Relaxed point defects in CdTe (F-43m)

Each is one defect in a periodic cell, named by the atoms that it adds and removes. Nearby atoms may have rearranged, and its site needn't be the most stable one. Unless it was free, the lattice is the bulk crystal's, which may come from another functional.

One interstitial O atom (Cd64OTe64), loosely relaxed in r2SCAN:
129
Lattice="-13.1153 0 13.1153 0 13.1153 13.1153 -13.1153 13.1153 0" pbc="T T T"
Cd -9.804 9.806 0.026
Cd -3.278 6.536 3.282
Cd -13.099 9.828 3.282
Cd -6.558 9.827 3.284
Cd -16.351 13.1 3.28
Te -4.918 4.894 4.923
Te -8.199 8.184 4.921
Te -11.467 11.471 4.919
Te -14.733 14.751 4.921
Cd -19.546 13.098 6.54
Cd -6.55 6.555 6.558
Cd -16.332 9.802 6.579
Cd -9.834 9.834 6.562
Cd -13.094 13.119 6.561
Cd -16.354 16.413 6.556
Te -8.199 4.911 8.188
Te -11.476 8.185 8.195
Te -4.916 8.196 8.196
Te -14.727 11.47 8.205
Te -8.196 11.473 8.197
Te -18.003 14.773 8.198
Te -11.466 14.757 8.2
Te -14.73 18.047 8.199
Cd -6.548 3.299 9.833
Cd -9.834 6.554 9.834
Cd -3.259 6.576 9.834
Cd -13.111 9.818 9.848
Cd -6.556 9.839 9.836
Cd -16.373 13.117 9.827
Cd -9.839 13.111 9.839
Cd -3.278 13.115 9.836
Cd -13.108 16.4 9.839
Cd -6.558 16.385 9.842
Cd -9.895 0.084 9.861
Te -18.103 11.496 11.408
Te -11.486 4.912 11.465
Te -14.781 8.179 11.462
Te -8.198 8.194 11.473
Te -11.479 11.467 11.478
Te -4.913 11.468 11.477
Te -8.198 14.741 11.481
Te -21.321 14.787 11.472
Te -14.757 14.755 11.475
Te -18.023 18.049 11.471
Te -11.472 18.036 11.464
Te -14.728 21.325 11.465
Cd -16.5 9.814 13.029
Cd -9.845 3.302 13.125
Cd -13.137 6.548 13.099
Cd -6.554 6.568 13.115
Cd -9.84 9.835 13.114
Cd -26.19 13.096 13.11
Cd -19.704 13.128 13.11
Cd -13.146 13.092 13.108
Cd -6.555 13.107 13.118
Cd -16.396 16.403 13.111
Cd -9.857 16.38 13.107
Cd -3.255 16.353 13.129
Cd -13.108 19.676 13.108
Cd -16.375 22.952 13.108
Cd -6.543 19.553 13.213
Te -11.497 8.184 14.732
Te -14.858 11.459 14.661
Te -11.503 14.738 14.734
Te -18.054 14.762 14.734
Te -14.758 18.038 14.746
Te -18.022 21.316 14.75
Te -14.723 24.575 14.746
Te -14.75 4.9 14.759
Te -18.038 8.168 14.762
Te -21.306 11.475 14.767
Te -8.198 11.468 14.755
Te -4.903 14.718 14.772
Te -24.581 14.754 14.757
Te -8.218 17.943 14.819
Te -21.313 18.043 14.753
Te -11.472 21.294 14.769
Cd -13.245 9.802 16.272
Cd -9.842 6.573 16.383
Cd -6.544 9.847 16.384
Cd -22.946 13.122 16.4
Cd -16.422 13.102 16.355
Cd -9.853 13.117 16.373
Cd -6.547 16.337 16.43
Cd -26.211 16.4 16.401
Cd -19.678 16.406 16.392
Cd -13.13 16.388 16.376
Cd -16.398 19.671 16.396
Cd -9.839 19.654 16.408
Te -11.652 11.507 17.867
Te -14.765 8.177 18.03
Te -18.036 11.471 18.032
Te -21.311 14.759 18.035
Te -14.806 14.761 17.992
Te -24.582 18.046 18.037
Te -11.481 18 18.027
Te -18.063 18.054 18.03
Te -21.323 21.334 18.015
Te -14.726 21.284 18.027
Te -17.969 24.541 18.031
Te -8.199 14.694 18.061
Cd -10.057 9.802 19.445
Cd -13.173 13.133 19.637
Cd -16.394 9.837 19.666
Cd -19.675 13.118 19.669
Cd -22.945 16.408 19.676
Cd -16.426 16.402 19.651
Cd -9.827 16.383 19.659
Cd -13.104 19.648 19.677
Cd -26.211 19.699 19.683
Cd -19.703 19.709 19.69
Te -21.664 24.815 20.966
Te -14.755 11.474 21.309
Te -18.034 14.748 21.312
Te -11.53 14.775 21.274
Te -21.31 18.031 21.32
Te -14.755 17.997 21.29
Te -17.954 21.245 21.3
Te -24.576 21.327 21.305
O -21.231 23.109 21.772
Cd -13.091 9.864 22.939
Cd -13.134 16.396 22.952
Cd -16.375 19.608 22.955
Cd -22.92 19.706 22.955
Cd -19.591 22.71 23.078
Te -14.73 14.72 24.595
Te -18.015 17.988 24.616
Te -24.542 24.568 24.598
Te -21.3 21.183 24.731

One interstitial O atom (Cd64OTe64, charge -1, atomic moments summing to 0.7 μB), relaxed in r2SCAN:
129
Lattice="-13.1153 0 13.1153 0 13.1153 13.1153 -13.1153 13.1153 0" pbc="T T T"
Cd -6.521 6.534 0.055
Cd -9.868 9.883 0.061
Cd -3.282 0.009 3.279
Cd -9.84 6.569 3.28
Cd -13.121 9.843 3.279
Te -4.913 4.918 4.913
Te -8.195 8.207 4.92
Te -11.477 11.489 4.917
Te -14.754 14.758 4.918
Cd -6.53 0.077 6.533
Cd -0.062 6.53 6.521
Cd -16.335 9.884 6.529
Cd -9.87 16.306 6.524
Cd -13.114 6.568 6.555
Cd -6.555 6.561 6.552
Cd -9.837 9.855 6.557
Cd -13.126 13.12 6.569
Cd -16.389 16.401 6.57
Te -8.197 4.921 8.197
Te -11.474 8.207 8.199
Te -4.918 8.202 8.196
Te -14.753 11.506 8.228
Te -8.197 11.49 8.198
Te -11.507 14.744 8.219
Te -18.001 14.765 8.222
Te -14.76 18.022 8.217
Cd -6.555 3.283 9.84
Cd -9.842 6.561 9.839
Cd -3.281 6.565 9.84
Cd -13.114 9.849 9.844
Cd -6.559 9.849 9.835
Cd -9.844 13.125 9.845
Cd -9.861 0.077 9.864
Cd -16.34 6.534 9.874
Cd -0.058 9.878 9.865
Cd -16.436 13.086 9.925
Cd -6.526 16.306 9.867
Cd -13.055 16.466 9.892
Te -18.153 11.374 11.355
Te -11.347 18.179 11.351
Te -11.481 4.918 11.481
Te -14.754 8.224 11.504
Te -8.198 8.201 11.476
Te -11.489 11.495 11.492
Te -4.917 11.485 11.476
Te -8.219 14.746 11.509
Te -21.287 14.764 11.509
Te -14.736 14.79 11.472
Te -18.028 18.035 11.482
Te -14.765 21.307 11.492
Cd -13.116 0.01 13.113
Cd -16.397 3.285 13.113
Cd -13.118 6.572 13.12
Cd -6.556 6.564 13.116
Cd -9.847 9.842 13.115
Cd -3.276 9.843 13.114
Cd -16.448 9.934 13.06
Cd -19.583 13.084 13.072
Cd -6.569 13.119 13.123
Cd -13.132 13.156 13.139
Cd -22.941 16.4 13.12
Cd -16.376 16.404 13.134
Cd -9.886 16.471 13.061
Cd -13.064 19.649 13.063
Te -11.466 14.79 14.743
Te -18.013 21.307 14.742
Te -14.755 4.916 14.754
Te -18.005 8.225 14.756
Te -11.506 8.224 14.758
Te -21.282 11.506 14.756
Te -14.753 11.486 14.756
Te -8.225 11.502 14.753
Te -24.592 14.758 14.756
Te -18.037 14.789 14.773
Te -4.919 14.757 14.753
Te -21.293 18.018 14.751
Te -8.21 18.028 14.762
Te -14.753 18.072 14.756
Te -11.496 21.311 14.768
Te -14.755 24.599 14.754
Cd -9.872 6.53 16.331
Cd -6.527 9.878 16.332
Cd -13.113 3.286 16.396
Cd -16.39 6.573 16.391
Cd -19.665 9.849 16.396
Cd -22.94 13.121 16.384
Cd -9.918 13.084 16.435
Cd -16.37 13.156 16.377
Cd -13.132 16.404 16.378
Cd -6.57 16.399 16.389
Cd -16.446 19.648 16.445
Cd -13.058 9.945 16.451
Cd -19.615 16.464 16.454
Te -21.312 21.317 17.855
Te -14.751 8.224 18.004
Te -18.017 11.494 18.02
Te -21.288 14.743 18.004
Te -14.767 14.79 18.043
Te -8.219 14.764 18.004
Te -24.589 18.026 18.035
Te -11.48 18.036 18.03
Te -14.746 21.309 18.019
Te -18.033 24.602 18.032
Te -11.351 11.38 18.159
Te -18.158 18.177 18.16
Cd -13.075 13.085 19.591
Cd -16.449 16.471 19.623
Cd -16.394 9.843 19.662
Cd -19.663 13.123 19.666
Cd -9.84 16.398 19.669
Cd -19.982 19.953 19.977
Cd -22.617 22.628 20.006
Te -14.756 11.502 21.285
Te -18 14.745 21.29
Te -11.506 14.763 21.291
Te -21.311 17.805 21.311
Te -14.748 18.028 21.299
O -21.319 21.217 21.308
Te -24.766 21.315 21.311
Te -17.86 21.319 21.31
Te -21.312 24.777 21.312
Cd -22.646 19.951 22.644
Cd -20.014 22.623 22.61
Cd -16.386 13.119 22.94
Cd -13.121 16.399 22.938
Te -14.757 14.758 24.59
Te -18.036 18.025 24.589
Te -24.594 24.604 24.593
Te -21.313 21.32 24.765

One interstitial N atom (Cd27NTe27, charge -3), relaxed in r2SCAN:
55
Lattice="9.8365 0 -9.8365 0 9.8365 -9.8365 9.8365 9.8365 0" pbc="T T T"
Te 14.778 14.747 -18.288
Te 11.475 11.478 -18.034
Te 18.038 18.035 -18.037
Cd 16.02 13.488 -16.014
Cd 13.506 16.02 -16.017
N 14.759 14.747 -14.762
Te 18.286 14.75 -14.773
Te 14.752 18.297 -14.762
Te 11.455 8.214 -14.729
Te 14.75 11.225 -14.745
Te 8.228 11.452 -14.723
Te 11.226 14.76 -14.737
Cd 13.494 13.507 -13.489
Cd 16.008 16.022 -13.504
Cd 13.112 6.576 -13.108
Cd 6.574 13.113 -13.101
Cd 9.813 9.818 -12.939
Te 8.059 8.043 -11.617
Te 11.554 11.537 -11.563
Te 11.457 4.946 -11.455
Te 14.729 8.214 -11.452
Te 18.036 11.477 -11.477
Te 11.471 18.038 -11.473
Te 4.954 11.449 -11.447
Te 8.23 14.71 -11.445
Te 14.735 14.756 -11.221
Cd 6.739 9.818 -9.861
Cd 9.837 0.014 -9.834
Cd 6.571 3.275 -9.774
Cd 3.249 6.585 -9.757
Cd 9.834 6.757 -9.842
Cd 12.936 9.821 -9.817
Cd 9.832 12.93 -9.829
Te 8.219 4.947 -8.222
Te 4.944 8.219 -8.217
Te 14.718 11.449 -8.233
Te 11.444 14.707 -8.229
Te 11.602 8.05 -8.07
Te 8.104 11.532 -8.103
Cd 9.861 9.821 -6.731
Cd 6.578 0.092 -6.579
Cd 9.777 3.28 -6.567
Cd 0.076 6.579 -6.584
Cd 6.567 6.575 -6.567
Cd 3.261 9.787 -6.574
Cd 13.107 13.112 -6.569
Te 11.447 11.449 -4.954
Te 4.921 4.902 -4.92
Te 8.215 8.217 -4.946
Cd 3.263 0.088 -3.26
Cd 0.069 3.276 -3.267
Cd 9.761 6.586 -3.25
Cd 6.578 9.782 -3.257
Cd 3.268 3.274 -0.062
Cd 6.588 6.58 -0.071

One interstitial N atom (Cd27NTe27, charge +1, atomic moments summing to 1.3 μB), loosely relaxed in r2SCAN:
55
Lattice="9.8365 0 -9.8365 0 9.8365 -9.8365 9.8365 9.8365 0" pbc="T T T"
Te 11.452 11.543 -18.059
Te 14.67 14.83 -18.034
Te 18.035 18.054 -18.037
Cd 16.281 13.356 -16.285
Te 11.442 14.876 -14.861
Te 8.207 11.505 -14.767
N 14.755 12.623 -14.782
Te 14.763 18.083 -14.764
Te 11.395 8.123 -14.729
Te 18.031 14.825 -14.672
Te 14.521 10.708 -14.507
Cd 13.246 13.505 -13.251
Cd 6.621 6.741 -13.072
Cd 9.904 9.966 -13.107
Cd 9.854 16.42 -13.092
Te 11.606 11.651 -11.607
Te 11.459 4.96 -11.46
Te 4.92 11.516 -11.482
Te 8.216 14.757 -11.478
Te 11.481 18.078 -11.491
Te 14.731 8.124 -11.4
Te 8.25 8.359 -11.44
Te 18.067 11.547 -11.443
Te 14.855 14.877 -11.443
Cd 13.112 9.966 -9.905
Cd 9.854 13.098 -9.851
Cd 13.084 16.425 -9.856
Cd 9.843 0.023 -9.833
Cd 6.559 3.332 -9.794
Cd 9.846 6.657 -9.843
Cd 6.579 9.969 -9.799
Cd 6.598 16.357 -9.79
Te 11.439 8.36 -8.254
Te 8.215 4.985 -8.216
Te 4.951 8.191 -8.244
Te 14.767 11.504 -8.208
Te 11.475 14.758 -8.217
Te 8.096 11.628 -8.1
Cd 2.974 9.571 -6.837
Cd 6.568 0.045 -6.565
Cd 3.286 3.314 -6.577
Cd 9.797 3.329 -6.56
Cd 13.073 6.745 -6.619
Cd 9.799 9.97 -6.58
Cd 9.789 16.359 -6.596
Cd 6.546 6.564 -6.549
Te 8.239 8.19 -4.957
Te 4.93 4.917 -4.93
Te 11.481 11.515 -4.926
Cd 3.295 0.059 -3.294
Cd 0.041 3.326 -3.293
Cd 6.578 3.313 -3.282
Cd 3.293 6.535 -3.29
Cd 6.86 9.563 -2.958
Cd 3.295 3.327 -0.036

One interstitial N atom (Cd27NTe27, charge -2, atomic moments summing to 0.7 μB), loosely relaxed in r2SCAN:
55
Lattice="9.8365 0 -9.8365 0 9.8365 -9.8365 9.8365 9.8365 0" pbc="T T T"
Te 14.786 14.747 -18.196
Te 11.479 11.466 -18.03
Te 18.033 18.045 -18.031
Cd 16.018 13.398 -16.017
Cd 13.48 16.147 -16.036
Te 14.756 11.181 -14.753
Te 18.194 14.743 -14.786
N 14.758 14.825 -14.753
Te 14.754 18.359 -14.758
Te 11.441 8.184 -14.728
Te 8.247 11.473 -14.72
Te 11.321 14.748 -14.726
Cd 13.495 13.4 -13.488
Cd 16.037 16.148 -13.472
Cd 13.116 6.559 -13.111
Cd 6.567 13.112 -13.105
Cd 9.821 9.819 -12.954
Te 8.068 8.06 -11.606
Te 11.562 11.535 -11.571
Te 11.455 4.937 -11.456
Te 18.031 11.466 -11.479
Te 11.48 18.045 -11.478
Te 14.728 8.184 -11.441
Te 4.952 11.471 -11.427
Te 8.226 14.708 -11.449
Te 14.725 14.746 -11.312
Cd 6.72 9.819 -9.853
Cd 9.839 0.009 -9.836
Cd 6.572 3.282 -9.8
Cd 3.239 6.568 -9.787
Cd 9.832 6.738 -9.841
Cd 12.953 9.824 -9.826
Cd 9.837 12.939 -9.836
Te 14.717 11.468 -8.25
Te 8.218 4.938 -8.218
Te 4.944 8.185 -8.231
Te 11.447 14.705 -8.227
Te 11.588 8.072 -8.084
Te 8.104 11.534 -8.11
Cd 9.847 9.823 -6.718
Cd 6.599 0.137 -6.597
Cd 9.807 3.285 -6.569
Cd 0.048 6.566 -6.597
Cd 6.561 6.56 -6.558
Cd 3.236 9.739 -6.599
Cd 13.107 13.108 -6.566
Te 11.423 11.468 -4.955
Te 4.916 4.893 -4.92
Te 8.233 8.184 -4.944
Cd 0.036 3.281 -3.265
Cd 3.24 0.135 -3.24
Cd 9.795 6.568 -3.237
Cd 6.605 9.737 -3.232
Cd 3.266 3.283 -0.032
Cd 6.602 6.57 -0.045

One interstitial N atom (Cd27NTe27, atomic moments summing to 0.7 μB), loosely relaxed in r2SCAN:
55
Lattice="9.8365 0 -9.8365 0 9.8365 -9.8365 9.8365 9.8365 0" pbc="T T T"
Cd 16.418 16.369 -19.613
Te 11.51 11.484 -18.02
Te 14.706 14.806 -18.006
Te 18.036 18.07 -18.037
Cd 16.191 13.223 -16.19
Te 11.413 14.911 -14.864
Te 11.384 8.124 -14.763
Te 8.214 11.514 -14.761
Te 14.763 18.084 -14.765
N 14.692 12.599 -14.733
Te 18.005 14.799 -14.705
Te 14.281 10.688 -14.245
Cd 13.288 13.59 -13.31
Cd 9.84 3.333 -13.118
Cd 13.112 6.59 -13.111
Cd 6.637 6.722 -13.082
Cd 9.965 9.988 -13.108
Cd 9.842 16.418 -13.06
Te 11.563 11.731 -11.569
Te 11.469 4.943 -11.465
Te 8.281 8.357 -11.469
Te 4.924 11.532 -11.48
Te 18.037 11.48 -11.502
Te 8.206 14.759 -11.45
Te 11.483 18.083 -11.483
Te 14.77 8.132 -11.406
Te 14.855 14.897 -11.426
Cd 13.12 9.991 -9.974
Cd 9.847 0.05 -9.83
Cd 6.576 3.299 -9.846
Cd 13.125 3.333 -9.831
Cd 9.851 6.641 -9.846
Cd 6.607 9.96 -9.828
Cd 9.806 13.059 -9.811
Cd 13.07 16.421 -9.839
Te 4.989 8.168 -8.292
Te 11.474 8.363 -8.292
Te 8.231 4.938 -8.238
Te 14.761 11.513 -8.218
Te 11.448 14.758 -8.216
Te 8.064 11.608 -8.063
Cd 3.193 9.612 -6.727
Cd 6.567 0.061 -6.564
Cd 3.29 3.339 -6.578
Cd 9.84 3.303 -6.574
Cd 6.575 6.567 -6.578
Cd 13.083 6.729 -6.639
Cd 9.838 9.96 -6.61
Cd 9.774 16.361 -6.587
Te 8.309 8.152 -5.002
Te 4.924 4.958 -4.93
Te 11.481 11.533 -4.927
Cd 3.295 0.069 -3.293
Cd 6.575 3.339 -3.29
Cd 6.771 9.61 -3.207
